Relaxed structures from a DFT study of a free-standing (001) film of 6 cation layers cut from antipolar orthorhombic (Pbca) HfO2; indexed on a 10.0 × 5.2 × 5.0 Å cell, at +3% biaxial strain, bare

They can include metastable forms, forms that only their symmetry keeps from distorting, and reference structures, such as a clean host or a free molecule. Many lattices were held, and may come from another functional. Learned potentials proposed many of the starting structures, and made any amorphous part.

A bulk crystal (HfO2), relaxed in r2SCAN+rVV10 with the lattice of the film's plane held:
{"group": "Pbca", "cell": {"a": 4.94, "b": 10.276, "c": 5.372}, "sites": [["Hf", "8c", 0.247, 0.1161, 0.5355], ["O", "8c", 0.0016, 0.0207, 0.2392], ["O", "8c", 0.1278, 0.7109, 0.873]]}

A film (24 Hf and 48 O atoms), relaxed in r2SCAN+rVV10:
72
Lattice="5.3718 0 0 0 10.2757 0 0 0 28.8" pbc="T T F"
O 4.545 5.172 7.023
O 1.86 10.243 7.023
O 4.499 2.136 7.403
O 1.813 3.003 7.403
Hf 0.819 1.441 7.994
Hf 3.505 3.698 7.994
Hf 0 6.299 8.374
Hf 2.686 9.115 8.374
O 1.885 7.288 8.716
O 4.57 8.125 8.717
O 3.812 0.143 9.464
O 1.126 4.995 9.464
O 3.959 5.319 9.489
O 1.273 10.095 9.489
O 0.885 2.254 9.989
O 3.571 2.885 9.989
Hf 2.424 6.287 10.62
Hf 5.11 9.127 10.62
Hf 2.537 1.213 10.743
Hf 5.223 3.925 10.743
O 0.6 7.312 11.241
O 3.285 8.102 11.241
O 4.112 0.202 11.93
O 1.426 4.936 11.93
O 3.976 5.334 11.935
O 1.29 10.08 11.935
O 2.026 2.192 12.571
O 4.711 2.945 12.57
Hf 0.163 6.345 13.123
Hf 2.849 9.068 13.123
Hf 0.213 1.174 13.201
Hf 2.899 3.964 13.201
O 1.977 7.303 13.747
O 4.663 8.11 13.747
O 3.966 0.219 14.386
O 1.28 4.918 14.386
O 4.092 5.357 14.414
O 1.406 10.056 14.415
O 0.71 2.166 15.052
O 3.396 2.972 15.053
Hf 2.474 6.312 15.599
Hf 5.16 9.101 15.599
Hf 2.524 1.207 15.677
Hf 5.21 3.93 15.677
O 0.661 7.33 16.23
O 3.347 8.083 16.229
O 4.083 0.196 16.865
O 1.397 4.941 16.865
O 3.946 5.339 16.87
O 1.26 10.074 16.87
O 2.087 2.173 17.56
O 4.773 2.963 17.559
Hf 0.149 6.35 18.057
Hf 2.835 9.062 18.057
Hf 0.262 1.149 18.18
Hf 2.948 3.988 18.18
O 1.803 7.39 18.81
O 4.488 8.021 18.811
O 4.099 0.18 19.311
O 1.413 4.956 19.311
O 4.246 5.28 19.337
O 1.56 10.132 19.337
O 0.802 2.149 20.084
O 3.488 2.986 20.084
Hf 2.687 1.16 20.426
Hf 0.001 3.975 20.426
Hf 1.869 6.577 20.806
Hf 4.555 8.834 20.806
O 3.56 7.273 21.397
O 0.874 8.138 21.396
O 3.514 0.032 21.777
O 0.829 5.102 21.777

A film (24 Hf and 48 O atoms), relaxed in r2SCAN+rVV10:
72
Lattice="5.3718 0 0 0 10.2757 0 0 0 29.5" pbc="T T F"
O 2.032 8.183 7.016
O 4.348 0.218 7.379
O 2.085 5.192 7.425
O 1.099 2.466 7.785
Hf 1.16 6.814 8.095
Hf 3.413 8.965 8.202
Hf 5.203 1.343 8.727
Hf 2.151 3.824 8.818
O 4.969 7.935 8.942
O 2.344 7.531 9.47
O 3.74 2.464 9.747
O 0.896 5.224 9.713
O 1.025 0.069 9.756
O 3.673 10.099 9.877
O 3.536 4.967 9.956
O 1.079 2.623 10.385
Hf 2.436 1.088 10.98
Hf 5.069 4.08 10.994
Hf 5.198 9.007 10.971
Hf 2.498 6.341 11.117
O 0.703 7.322 11.739
O 3.493 8.016 11.813
O 4.153 0.184 12.237
O 1.386 4.883 12.243
O 1.346 9.995 12.212
O 4.008 5.376 12.341
O 4.577 2.899 12.707
O 1.992 2.122 12.84
Hf 0.193 1.179 13.476
Hf 2.844 3.908 13.524
Hf 0.187 6.34 13.522
Hf 2.928 9.074 13.517
O 2.017 7.332 14.181
O 4.705 8.064 14.259
O 1.292 4.959 14.726
O 1.388 10.073 14.739
O 3.986 0.205 14.762
O 4.081 5.319 14.774
O 0.668 2.214 15.241
O 3.356 2.946 15.319
Hf 2.445 1.204 15.984
Hf 5.186 3.938 15.978
Hf 2.529 6.37 15.976
Hf 5.18 9.099 16.024
O 3.381 8.156 16.66
O 0.796 7.379 16.793
O 1.365 4.902 17.159
O 4.027 0.283 17.288
O 3.987 5.395 17.257
O 1.221 10.094 17.263
O 1.88 2.262 17.687
O 4.67 2.956 17.761
Hf 2.874 3.937 18.383
Hf 0.175 1.271 18.529
Hf 0.304 6.198 18.507
Hf 2.937 9.191 18.521
O 4.294 7.655 19.115
O 1.837 5.311 19.544
O 1.7 0.179 19.624
O 4.348 10.209 19.745
O 4.477 5.054 19.787
O 1.633 7.814 19.754
O 3.029 2.747 20.03
O 0.403 2.343 20.557
Hf 3.222 6.454 20.682
Hf 0.17 8.935 20.774
Hf 1.959 1.313 21.299
Hf 4.212 3.464 21.405
O 4.275 7.811 21.716
O 3.286 5.085 22.075
O 1.024 10.061 22.121
O 3.341 2.096 22.484

A film (24 Hf and 48 O atoms), relaxed in r2SCAN+rVV10:
72
Lattice="5.3718 0 0 0 10.2757 0 0 0 29.1" pbc="T T F"
O 4.544 5.161 6.985
O 1.861 10.232 6.993
O 4.496 2.12 7.365
O 1.81 2.992 7.362
Hf 0.818 1.432 7.959
Hf 3.503 3.684 7.954
Hf 0.001 6.286 8.337
Hf 2.688 9.108 8.346
O 1.885 7.285 8.692
O 4.569 8.108 8.701
O 3.815 0.128 9.443
O 1.125 4.988 9.425
O 3.958 5.307 9.45
O 1.274 10.085 9.461
O 0.881 2.243 9.948
O 3.566 2.871 9.945
Hf 2.431 6.281 10.586
Hf 5.111 9.114 10.598
Hf 2.529 1.203 10.713
Hf 5.216 3.915 10.705
O 0.615 7.31 11.224
O 3.305 8.08 11.247
O 4.102 0.184 11.915
O 1.424 4.93 11.885
O 3.977 5.33 11.898
O 1.292 10.059 11.915
O 2.016 2.185 12.518
O 4.697 2.934 12.519
Hf 0.166 6.339 13.087
Hf 2.864 9.073 13.125
Hf 0.198 1.161 13.163
Hf 2.88 3.958 13.158
O 1.978 7.325 13.762
O 4.677 8.078 13.788
O 1.282 4.955 14.337
O 3.982 0.199 14.399
O 4.085 5.355 14.375
O 1.403 10.05 14.404
O 0.679 2.175 14.938
O 3.354 2.971 14.983
Hf 2.459 1.208 15.633
Hf 5.186 3.931 15.592
Hf 2.51 6.358 15.583
Hf 5.17 9.085 15.634
O 3.374 8.141 16.253
O 0.781 7.363 16.387
O 1.367 4.892 16.776
O 4.029 0.261 16.917
O 3.984 5.383 16.862
O 1.209 10.07 16.902
O 1.899 2.239 17.345
O 4.686 2.949 17.392
Hf 2.884 3.926 18.005
Hf 0.301 6.187 18.121
Hf 2.932 9.18 18.14
Hf 0.178 1.258 18.158
O 4.286 7.644 18.72
O 1.834 5.298 19.161
O 1.704 0.163 19.257
O 4.476 5.046 19.399
O 1.623 7.798 19.362
O 4.346 10.199 19.372
O 3.035 2.741 19.661
O 0.409 2.331 20.191
Hf 3.218 6.443 20.295
Hf 0.173 8.928 20.395
Hf 1.966 1.302 20.927
Hf 4.217 3.454 21.034
O 4.27 7.803 21.325
O 3.288 5.079 21.69
O 1.026 10.048 21.748
O 3.345 2.089 22.115
